Relaxed structures: Fd-3m LuRh2(110) on Cmcm NiB(010)

2 cells of LuRh2(110) on 9 of NiB(010), with [1-12] along [001]; the film is strained by +2.2% and −1.9% in the plane and +0.2% along its normal. The learned potential PET-MAD placed the film on the substrate, for up to three pairs of terminations. DFT then relaxed up to 6 Å on each side of the interface, with the rest of the substrate held and the rest of the film rigid, and the same atoms of each slab alone.

The interface (54 B, 20 Lu, 54 Ni and 40 Rh atoms), relaxed in r2SCAN+rVV10:
168
Lattice="0 8.877 0 -8.7238 -2.959 0 0 0 35.84" pbc="T T F"
Ni -8.722 -2.218 6.837
Ni -8.722 0.741 6.837
Ni -5.814 0.741 6.837
Ni -2.906 0.741 6.837
Ni -8.722 3.7 6.837
Ni -5.814 3.7 6.837
Ni -2.906 3.7 6.837
Ni -5.814 6.659 6.837
Ni -2.906 6.659 6.837
B -7.269 -0.739 7.247
B -4.362 -0.739 7.247
B -7.269 2.22 7.247
B -4.362 2.22 7.247
B -1.454 2.22 7.247
B -7.269 5.179 7.247
B -4.362 5.179 7.247
B -1.454 5.179 7.247
B -1.454 8.138 7.247
B -7.269 -2.218 8.275
B -7.269 0.741 8.275
B -4.361 0.741 8.275
B -1.453 0.741 8.275
B -7.269 3.7 8.275
B -4.361 3.7 8.275
B -1.453 3.7 8.275
B -4.361 6.659 8.275
B -1.453 6.659 8.275
Ni -5.817 -0.739 8.884
Ni -2.91 -0.739 8.884
Ni -5.817 2.22 8.884
Ni -2.91 2.22 8.884
Ni -0.002 2.22 8.884
Ni -5.817 5.179 8.884
Ni -2.91 5.179 8.884
Ni -0.002 5.179 8.884
Ni -0.002 8.138 8.884
Ni -7.272 -2.219 10.372
Ni -7.272 0.74 10.372
Ni -4.364 0.74 10.372
Ni -1.456 0.74 10.372
Ni -7.272 3.699 10.372
Ni -4.364 3.699 10.372
Ni -1.456 3.699 10.372
Ni -4.364 6.658 10.372
Ni -1.456 6.658 10.372
B -5.816 -0.74 10.934
B -2.908 -0.74 10.934
B -5.816 2.219 10.934
B -2.908 2.219 10.934
B 0 2.219 10.934
B -5.816 5.178 10.934
B -2.908 5.178 10.934
B 0 5.178 10.934
B 0 8.137 10.934
B -8.71 -2.214 11.928
B -8.713 0.739 11.934
B -2.924 0.735 11.928
B -8.706 3.696 11.928
B -5.817 3.699 11.943
B -2.928 3.702 11.928
B -2.92 6.659 11.934
B -5.816 0.737 11.96
B -5.817 6.661 11.96
Ni -7.239 -0.733 12.531
Ni -4.392 -0.746 12.531
Ni -7.241 2.206 12.526
Ni -4.392 2.214 12.52
Ni -1.462 2.221 12.486
Ni -7.239 5.185 12.52
Ni -4.391 5.192 12.526
Ni -1.454 5.179 12.49
Ni -1.446 8.136 12.486
Ni -8.703 -2.186 13.981
Ni -8.699 0.736 13.975
Ni -2.929 0.707 13.981
Ni -8.669 3.674 13.983
Ni -5.816 3.699 14.048
Ni -2.963 3.725 13.983
Ni -2.933 6.662 13.975
Ni -5.829 0.725 14.078
Ni -5.803 6.673 14.078
B -1.485 2.21 14.491
B -1.454 5.179 14.502
B -1.422 8.148 14.491
B -4.383 2.211 14.603
B -7.248 5.188 14.603
B -4.355 -0.787 14.687
B -7.276 -0.691 14.687
B -7.262 2.166 14.682
B -4.37 5.233 14.682
B -1.542 3.715 15.524
B -1.366 6.644 15.524
B -7.317 -2.192 15.639
B -4.314 0.714 15.638
B -1.454 0.741 15.606
B -7.261 3.683 15.629
B -4.37 3.716 15.629
B -7.317 0.73 15.874
B -4.314 6.669 15.874
Ni -2.682 -0.852 16.042
Ni -2.826 2.213 15.974
Ni -0.226 2.333 16.042
Ni -0.082 8.145 15.974
Ni -0.168 5.056 16.075
Ni -2.739 5.303 16.076
Ni -5.816 -0.739 16.231
Ni -5.775 2.167 16.171
Ni -5.857 5.232 16.171
Rh -7.732 -2.059 17.665
Rh -3.9 0.582 17.664
Rh -7.581 3.542 17.653
Rh -4.05 3.858 17.654
Rh -7.822 0.728 18.067
Rh -3.808 6.674 18.068
Lu -1.808 2.387 18.531
Rh -1.453 5.18 18.535
Lu -1.099 7.973 18.531
Rh -5.815 -0.738 18.989
Lu -5.466 2.146 19.035
Lu -6.164 5.256 19.035
Rh -8.094 -1.227 20.128
Rh -3.536 -0.244 20.127
Rh -8.087 2.739 20.143
Rh -3.543 4.666 20.143
Rh -1.453 0.744 21.325
Rh -3.613 2.219 21.255
Lu -0.961 3.702 21.306
Rh -8.018 5.187 21.254
Lu -1.947 6.663 21.309
Rh -5.815 3.703 21.423
Lu -6.471 0.695 21.482
Lu -5.161 6.711 21.481
Rh -8.029 -1.558 22.721
Rh -3.6 0.088 22.721
Rh -7.978 3.04 22.737
Rh -3.652 4.366 22.737
Rh -5.815 -0.735 23.952
Rh -7.996 0.744 23.953
Lu -5.254 2.218 23.953
Lu -2.013 2.231 23.953
Lu -6.375 5.19 23.953
Rh -1.454 5.183 23.952
Rh -3.634 6.662 23.953
Lu -0.892 8.136 23.953
Rh -7.968 -1.463 25.311
Rh -3.658 -0.01 25.311
Rh -8.019 2.949 25.311
Rh -3.606 4.455 25.311
Lu -6.402 0.72 26.483
Rh -1.454 0.746 26.512
Rh -5.816 3.705 26.512
Lu -0.862 3.724 26.485
Lu -2.04 6.638 26.483
Lu -5.224 6.683 26.485
Rh -3.637 2.223 26.557
Rh -7.999 5.182 26.557
Rh -8.081 -1.517 27.965
Rh -3.547 0.043 27.965
Rh -7.909 3.002 27.965
Rh -3.719 4.401 27.965
Rh -5.814 -0.741 28.91
Rh -1.452 5.177 28.91
Rh -7.994 0.741 29.029
Lu -5.323 2.103 28.991
Lu -1.951 2.338 28.99
Lu -6.313 5.297 28.99
Rh -3.632 6.659 29.029
Lu -0.961 8.021 28.991

The strained slab of Fd-3m LuRh2(110) alone (20 Lu and 40 Rh atoms), relaxed in r2SCAN+rVV10:
60
Lattice="0 8.877 0 -8.7238 -2.959 0 0 0 25.6" pbc="T T F"
Rh -8.147 -1.7 7.101
Rh -3.477 0.237 7.1
Rh -7.839 3.196 7.1
Rh -3.785 4.218 7.101
Lu -5.297 2.167 8.098
Lu -1.966 2.288 8.098
Lu -6.329 5.247 8.099
Lu -0.935 8.084 8.097
Rh -7.994 0.748 8.187
Rh -3.632 6.667 8.187
Rh -5.814 -0.732 8.354
Rh -1.452 5.185 8.354
Rh -7.992 -1.446 9.625
Rh -3.635 -0.015 9.624
Rh -7.997 2.944 9.624
Rh -3.63 4.472 9.625
Lu -6.38 0.759 10.781
Rh -3.637 2.228 10.842
Lu -0.888 3.699 10.781
Rh -7.998 5.187 10.842
Lu -5.25 6.659 10.781
Lu -2.017 6.677 10.78
Rh -1.454 0.752 10.876
Rh -5.815 3.711 10.876
Rh -8.007 -1.477 12.197
Rh -3.622 0.016 12.197
Rh -7.984 2.975 12.197
Rh -3.645 4.441 12.197
Rh -5.815 -0.73 13.439
Rh -7.995 0.749 13.44
Lu -5.253 2.223 13.44
Lu -2.013 2.236 13.44
Lu -6.375 5.195 13.44
Rh -1.453 5.188 13.439
Rh -3.634 6.667 13.44
Lu -0.891 8.141 13.44
Rh -7.968 -1.458 14.798
Rh -3.657 -0.005 14.797
Rh -8.019 2.954 14.797
Rh -3.606 4.46 14.798
Lu -6.402 0.725 15.97
Rh -1.454 0.751 15.999
Rh -3.636 2.228 16.044
Rh -5.816 3.71 15.999
Lu -0.862 3.729 15.972
Rh -7.998 5.187 16.044
Lu -2.04 6.643 15.97
Lu -5.224 6.688 15.972
Rh -8.081 -1.512 17.452
Rh -3.547 0.048 17.452
Rh -7.909 3.007 17.452
Rh -3.719 4.406 17.452
Rh -5.813 -0.736 18.397
Rh -1.451 5.182 18.397
Rh -7.994 0.746 18.515
Lu -5.322 2.108 18.478
Lu -1.95 2.343 18.477
Lu -6.312 5.302 18.477
Rh -3.632 6.664 18.515
Lu -0.961 8.026 18.478

The interface (54 B, 20 Lu, 54 Ni and 40 Rh atoms), relaxed in r2SCAN+rVV10:
168
Lattice="0 8.877 0 -8.7238 -2.959 0 0 0 38.4" pbc="T T F"
Ni -8.722 -2.218 7.634
Ni -8.722 0.741 7.634
Ni -5.814 0.741 7.634
Ni -2.906 0.741 7.634
Ni -8.722 3.7 7.634
Ni -5.814 3.7 7.634
Ni -2.906 3.7 7.634
Ni -5.814 6.659 7.634
Ni -2.906 6.659 7.634
B -7.269 -0.739 8.044
B -4.362 -0.739 8.044
B -7.269 2.22 8.044
B -4.362 2.22 8.044
B -1.454 2.22 8.044
B -7.269 5.179 8.044
B -4.362 5.179 8.044
B -1.454 5.179 8.044
B -1.454 8.138 8.044
B -7.269 -2.218 9.072
B -7.269 0.741 9.072
B -4.361 0.741 9.072
B -1.453 0.741 9.072
B -7.269 3.7 9.072
B -4.361 3.7 9.072
B -1.453 3.7 9.072
B -4.361 6.659 9.072
B -1.453 6.659 9.072
Ni -5.817 -0.739 9.681
Ni -2.91 -0.739 9.681
Ni -5.817 2.22 9.681
Ni -2.91 2.22 9.681
Ni -0.002 2.22 9.681
Ni -5.817 5.179 9.681
Ni -2.91 5.179 9.681
Ni -0.002 5.179 9.681
Ni -0.002 8.138 9.681
Ni -7.272 -2.219 11.169
Ni -7.272 0.74 11.169
Ni -4.364 0.74 11.169
Ni -1.456 0.74 11.169
Ni -7.272 3.699 11.169
Ni -4.364 3.699 11.169
Ni -1.456 3.699 11.169
Ni -4.364 6.658 11.169
Ni -1.456 6.658 11.169
B -5.816 -0.74 11.731
B -2.908 -0.74 11.731
B -5.816 2.219 11.731
B -2.908 2.219 11.731
B 0 2.219 11.731
B -5.816 5.178 11.731
B -2.908 5.178 11.731
B 0 5.178 11.731
B 0 8.137 11.731
B -5.814 0.74 12.727
B -2.906 0.742 12.748
B -0.004 0.741 12.745
B -5.819 3.7 12.729
B -2.906 3.697 12.736
B -0.002 3.696 12.731
B -5.82 6.658 12.741
B -2.905 6.659 12.727
B -0.001 6.662 12.729
Ni -7.276 -0.75 13.313
Ni -4.358 -0.74 13.303
Ni -7.268 2.22 13.298
Ni -4.353 2.22 13.311
Ni -1.454 2.205 13.323
Ni -7.273 5.195 13.318
Ni -4.368 5.174 13.306
Ni -1.449 5.175 13.301
Ni -1.451 8.153 13.314
Ni -8.716 0.731 14.792
Ni -5.811 0.746 14.776
Ni -2.897 0.746 14.831
Ni -0.01 0.731 14.841
Ni -5.824 3.689 14.787
Ni -2.907 3.68 14.798
Ni -5.835 6.665 14.83
Ni -2.887 6.667 14.773
Ni 0.001 6.695 14.778
B -7.26 -0.755 15.38
B -4.359 -0.715 15.397
B -7.218 2.218 15.355
B -4.381 2.216 15.41
B -7.289 5.211 15.441
B -4.388 5.165 15.376
B -1.453 5.192 15.361
B -1.454 8.168 15.4
B -1.453 2.199 15.458
B -4.365 6.669 16.34
B -4.37 0.739 16.424
B -7.282 0.786 16.423
B -7.253 3.707 16.383
B -4.382 3.682 16.398
B -1.421 3.704 16.369
B -1.473 6.638 16.396
B -7.252 -2.281 16.618
B -1.447 0.796 16.605
Ni -8.622 2.349 16.793
Ni -2.936 5.174 16.824
Ni -8.567 -0.746 16.888
Ni -2.847 -0.733 16.883
Ni -5.903 -0.578 16.877
Ni -5.827 5.022 16.908
Ni -5.824 2.204 17.001
Ni -3.029 2.255 16.967
Ni -0.107 8.058 16.953
Rh -1.189 3.924 18.367
Rh -4.582 6.763 18.353
Rh -1.315 1.175 18.715
Rh -7.336 6.222 18.76
Lu -7.719 3.399 19.117
Lu -3.964 0.362 19.162
Lu -2.183 6.345 19.211
Lu -7.249 0.052 19.271
Rh -5.249 4.483 19.36
Rh -3.24 2.951 19.524
Rh -0.71 8.303 20.496
Rh -5.484 2.27 20.597
Rh -5.563 6.633 20.725
Rh -0.921 3.249 20.751
Rh -0.9 5.877 21.68
Rh -5.324 0.004 21.834
Lu -3.607 4.543 21.805
Rh -3.11 7.432 21.762
Lu -8.057 -1.572 21.916
Rh -7.538 1.394 21.933
Lu -2.615 1.396 21.893
Lu -6.895 4.407 21.929
Rh -5.362 2.191 23.21
Rh -1.019 3.791 23.22
Rh -5.194 6.654 23.206
Rh -0.972 8.028 23.194
Lu -6.938 -0.022 24.472
Lu -3.698 -0.009 24.472
Rh -0.957 1.463 24.472
Lu -8.06 2.95 24.472
Rh -3.138 2.943 24.471
Rh -5.319 4.422 24.472
Rh -7.5 5.902 24.471
Lu -2.576 5.896 24.472
Rh -0.95 3.697 25.737
Rh -5.312 6.656 25.737
Rh -5.301 2.214 25.838
Rh -0.939 8.132 25.838
Lu -8.068 -1.514 27.072
Rh -5.342 -0.025 27.093
Lu -2.571 1.448 27.066
Rh -7.501 1.454 27.075
Lu -6.933 4.407 27.066
Lu -3.706 4.404 27.072
Rh -0.981 5.893 27.093
Rh -3.139 7.372 27.075
Rh -0.956 3.628 28.288
Rh -5.318 6.587 28.288
Rh -5.381 2.149 28.518
Rh -1.019 8.067 28.518
Rh -3.127 2.941 29.515
Rh -7.489 5.899 29.515
Lu -3.7 0.027 29.631
Rh -0.949 1.466 29.602
Lu -8.062 2.986 29.631
Rh -5.311 4.425 29.602
Lu -7.055 -0.165 29.754
Lu -2.693 5.753 29.754
Rh -0.771 3.941 30.786
Rh -5.133 6.9 30.786

The strained slab of Fd-3m LuRh2(110) alone (20 Lu and 40 Rh atoms), relaxed in r2SCAN+rVV10:
60
Lattice="0 8.877 0 -8.7238 -2.959 0 0 0 25.92" pbc="T T F"
Rh -0.758 4.006 6.654
Rh -5.12 6.966 6.654
Lu -7.038 -0.111 7.713
Lu -2.677 5.807 7.713
Rh -0.938 1.53 7.821
Rh -5.301 4.489 7.82
Lu -3.704 0.055 7.853
Lu -8.067 3.014 7.854
Rh -3.125 2.989 7.992
Rh -7.487 5.948 7.993
Rh -5.382 2.219 8.986
Rh -1.021 8.136 8.985
Rh -0.923 3.684 9.167
Rh -5.284 6.643 9.167
Lu -8.061 -1.469 10.373
Rh -5.335 0.021 10.352
Rh -7.497 1.499 10.411
Lu -2.556 1.49 10.37
Lu -6.918 4.45 10.37
Lu -3.699 4.449 10.373
Rh -0.973 5.94 10.352
Rh -3.135 7.417 10.412
Rh -5.3 2.248 11.652
Rh -0.966 3.711 11.682
Rh -5.327 6.67 11.682
Rh -0.938 8.166 11.652
Lu -6.932 0.021 12.971
Lu -3.692 0.034 12.971
Rh -0.951 1.506 12.97
Lu -8.054 2.993 12.971
Rh -3.132 2.986 12.969
Rh -5.313 4.465 12.97
Rh -7.494 5.945 12.969
Lu -2.57 5.939 12.971
Rh -0.944 3.741 14.236
Rh -5.306 6.7 14.236
Rh -5.295 2.257 14.336
Rh -0.933 8.175 14.336
Lu -8.062 -1.471 15.57
Rh -5.337 0.018 15.592
Rh -7.496 1.497 15.574
Lu -2.565 1.491 15.565
Lu -6.927 4.45 15.565
Lu -3.7 4.447 15.57
Rh -0.975 5.936 15.592
Rh -3.134 7.415 15.574
Rh -0.951 3.671 16.787
Rh -5.312 6.63 16.787
Rh -5.376 2.192 17.017
Rh -1.014 8.11 17.017
Rh -3.121 2.984 18.014
Rh -7.483 5.943 18.014
Lu -3.695 0.07 18.129
Rh -0.943 1.509 18.1
Lu -8.056 3.029 18.129
Rh -5.305 4.468 18.1
Lu -7.05 -0.122 18.253
Lu -2.688 5.796 18.253
Rh -0.765 3.985 19.285
Rh -5.127 6.943 19.285

The interface (54 B, 20 Lu, 54 Ni and 40 Rh atoms), relaxed in r2SCAN+rVV10:
168
Lattice="0 8.877 0 -8.7238 -2.959 0 0 0 35.84" pbc="T T F"
Ni -8.722 -2.218 6.522
Ni -8.722 0.741 6.522
Ni -5.814 0.741 6.522
Ni -2.906 0.741 6.522
Ni -8.722 3.7 6.522
Ni -5.814 3.7 6.522
Ni -2.906 3.7 6.522
Ni -5.814 6.659 6.522
Ni -2.906 6.659 6.522
B -7.269 -0.739 6.933
B -4.362 -0.739 6.933
B -7.269 2.22 6.933
B -4.362 2.22 6.933
B -1.454 2.22 6.933
B -7.269 5.179 6.933
B -4.362 5.179 6.933
B -1.454 5.179 6.933
B -1.454 8.138 6.933
B -7.269 -2.218 7.961
B -7.269 0.741 7.961
B -4.361 0.741 7.961
B -1.453 0.741 7.961
B -7.269 3.7 7.961
B -4.361 3.7 7.961
B -1.453 3.7 7.961
B -4.361 6.659 7.961
B -1.453 6.659 7.961
Ni -5.817 -0.739 8.57
Ni -2.91 -0.739 8.57
Ni -5.817 2.22 8.57
Ni -2.91 2.22 8.57
Ni -0.002 2.22 8.57
Ni -5.817 5.179 8.57
Ni -2.91 5.179 8.57
Ni -0.002 5.179 8.57
Ni -0.002 8.138 8.57
Ni -7.272 -2.219 10.058
Ni -7.272 0.74 10.058
Ni -4.364 0.74 10.058
Ni -1.456 0.74 10.058
Ni -7.272 3.699 10.058
Ni -4.364 3.699 10.058
Ni -1.456 3.699 10.058
Ni -4.364 6.658 10.058
Ni -1.456 6.658 10.058
B -5.816 -0.74 10.62
B -2.908 -0.74 10.62
B -5.816 2.219 10.62
B -2.908 2.219 10.62
B 0 2.219 10.62
B -5.816 5.178 10.62
B -2.908 5.178 10.62
B 0 5.178 10.62
B 0 8.137 10.62
B -8.721 0.743 11.628
B -5.82 0.737 11.628
B -2.906 0.738 11.623
B -0.002 0.74 11.619
B -8.718 3.698 11.625
B -5.816 3.698 11.619
B -2.912 3.701 11.623
B -5.823 6.659 11.625
B -2.909 6.658 11.621
Ni -7.281 -0.733 12.206
Ni -4.371 -0.741 12.2
Ni -7.258 2.214 12.206
Ni -4.366 2.214 12.195
Ni -1.45 2.225 12.195
Ni -7.269 5.178 12.194
Ni -4.368 5.182 12.197
Ni -1.444 5.18 12.2
Ni -1.448 8.134 12.197
Ni -8.717 0.738 13.703
Ni -5.821 0.743 13.704
Ni -2.896 0.727 13.679
Ni -0.013 0.737 13.691
Ni -8.7 3.716 13.681
Ni -5.802 3.703 13.692
Ni -2.92 3.712 13.678
Ni -5.839 6.642 13.681
Ni -2.908 6.658 13.674
B -7.353 -0.73 14.312
B -4.379 -0.744 14.279
B -7.186 2.21 14.313
B -4.362 2.209 14.273
B -1.453 2.23 14.272
B -7.27 5.179 14.3
B -4.385 5.185 14.305
B -1.436 5.184 14.277
B -1.429 8.132 14.304
B -7.345 -2.224 15.293
B -4.339 0.696 15.321
B -1.443 0.727 15.312
B -7.195 3.704 15.293
B -4.37 3.713 15.314
B -1.476 3.742 15.316
B -1.432 6.645 15.297
B -4.383 6.672 15.299
B -7.269 0.74 15.417
Ni -5.9 -0.808 15.714
Ni -2.897 -0.787 15.748
Ni -2.907 2.221 15.708
Ni -8.642 2.286 15.714
Ni -2.915 5.228 15.748
Ni -5.657 2.19 15.863
Ni -0.158 2.25 15.864
Ni -8.701 5.133 15.872
Ni -5.838 5.226 15.87
Rh -7.266 0.742 17.526
Rh -4.828 -0.589 17.815
Rh -0.97 5.043 17.826
Lu -7.539 -2.06 17.916
Lu -2.201 0.695 17.913
Lu -6.991 3.546 17.916
Lu -3.602 3.753 17.915
Rh -2.902 6.662 17.889
Rh -5.184 1.49 19.08
Rh -0.621 2.958 19.082
Rh -5.074 6.023 19.065
Rh -0.731 7.309 19.066
Rh -0.71 0.717 20.325
Rh -5.098 3.734 20.321
Rh -2.903 2.226 20.354
Rh -7.265 5.185 20.363
Lu -6.641 -0.691 20.465
Lu -3.437 -0.709 20.452
Lu -7.888 2.184 20.467
Lu -2.369 5.16 20.453
Rh -5.078 1.509 21.67
Rh -0.728 2.945 21.67
Rh -5.092 5.938 21.667
Rh -0.712 7.39 21.668
Lu -7.825 -2.206 22.99
Rh -5.083 -0.733 22.99
Rh -7.265 0.746 22.989
Lu -2.341 0.74 22.99
Lu -6.703 3.699 22.99
Lu -3.463 3.712 22.99
Rh -0.722 5.185 22.99
Rh -2.903 6.665 22.989
Rh -5.084 1.486 24.298
Rh -0.72 2.966 24.297
Rh -5.082 5.925 24.297
Rh -0.722 7.404 24.298
Rh -0.721 0.746 25.603
Rh -2.902 2.223 25.607
Rh -5.083 3.704 25.603
Rh -7.264 5.182 25.607
Lu -6.701 -0.746 25.664
Lu -3.462 -0.727 25.662
Lu -7.824 2.232 25.662
Lu -2.34 5.172 25.664
Rh -5.087 1.485 26.885
Rh -0.713 2.96 26.886
Rh -5.075 5.919 26.886
Rh -0.725 7.404 26.885
Rh -5.081 -0.736 28.221
Rh -7.263 0.741 28.158
Rh -0.719 5.182 28.221
Rh -2.901 6.659 28.158
Lu -7.762 -2.146 28.374
Lu -2.4 0.668 28.378
Lu -6.762 3.627 28.378
Lu -3.4 3.772 28.374
Rh -4.943 1.705 29.385
Rh -0.856 2.739 29.385
Rh -5.218 5.698 29.385
Rh -0.581 7.623 29.385

The strained slab of Fd-3m LuRh2(110) alone (20 Lu and 40 Rh atoms), relaxed in r2SCAN+rVV10:
60
Lattice="0 8.877 0 -8.7238 -2.959 0 0 0 25.6" pbc="T T F"
Rh -5.08 -0.727 7.016
Rh -0.718 5.191 7.016
Lu -7.763 -2.101 7.143
Lu -2.4 0.646 7.142
Lu -6.762 3.606 7.142
Lu -3.401 3.817 7.143
Rh -7.262 0.751 7.3
Rh -2.9 6.669 7.3
Rh -4.958 1.536 8.134
Rh -0.843 2.928 8.134
Rh -5.205 5.887 8.134
Rh -0.596 7.454 8.134
Rh -0.721 0.753 9.529
Rh -5.082 3.712 9.529
Lu -3.498 -0.754 9.616
Lu -6.664 -0.699 9.616
Lu -7.86 2.205 9.616
Rh -2.901 2.233 9.62
Rh -7.263 5.192 9.62
Lu -2.302 5.219 9.616
Rh -5.116 1.475 10.792
Rh -0.684 2.99 10.792
Rh -5.046 5.949 10.792
Rh -0.754 7.393 10.792
Lu -7.822 -2.199 12.141
Rh -5.081 -0.727 12.141
Lu -2.339 0.747 12.141
Rh -7.263 0.753 12.14
Lu -6.701 3.706 12.141
Lu -3.461 3.719 12.141
Rh -0.72 5.191 12.141
Rh -2.901 6.671 12.14
Rh -5.082 1.493 13.449
Rh -0.718 2.972 13.449
Rh -5.08 5.931 13.449
Rh -0.72 7.411 13.449
Lu -6.699 -0.739 14.815
Lu -3.459 -0.72 14.813
Rh -0.719 0.752 14.755
Lu -7.821 2.239 14.813
Rh -2.9 2.23 14.758
Rh -5.08 3.711 14.755
Rh -7.262 5.189 14.758
Lu -2.337 5.179 14.815
Rh -5.085 1.492 16.037
Rh -0.711 2.966 16.038
Rh -5.072 5.925 16.038
Rh -0.723 7.41 16.037
Rh -7.26 0.747 17.309
Rh -2.898 6.665 17.309
Rh -5.079 -0.729 17.373
Rh -0.717 5.189 17.373
Lu -7.76 -2.14 17.526
Lu -2.398 0.675 17.529
Lu -6.76 3.634 17.529
Lu -3.398 3.778 17.526
Rh -4.941 1.711 18.537
Rh -0.854 2.746 18.537
Rh -5.216 5.705 18.537
Rh -0.579 7.63 18.537
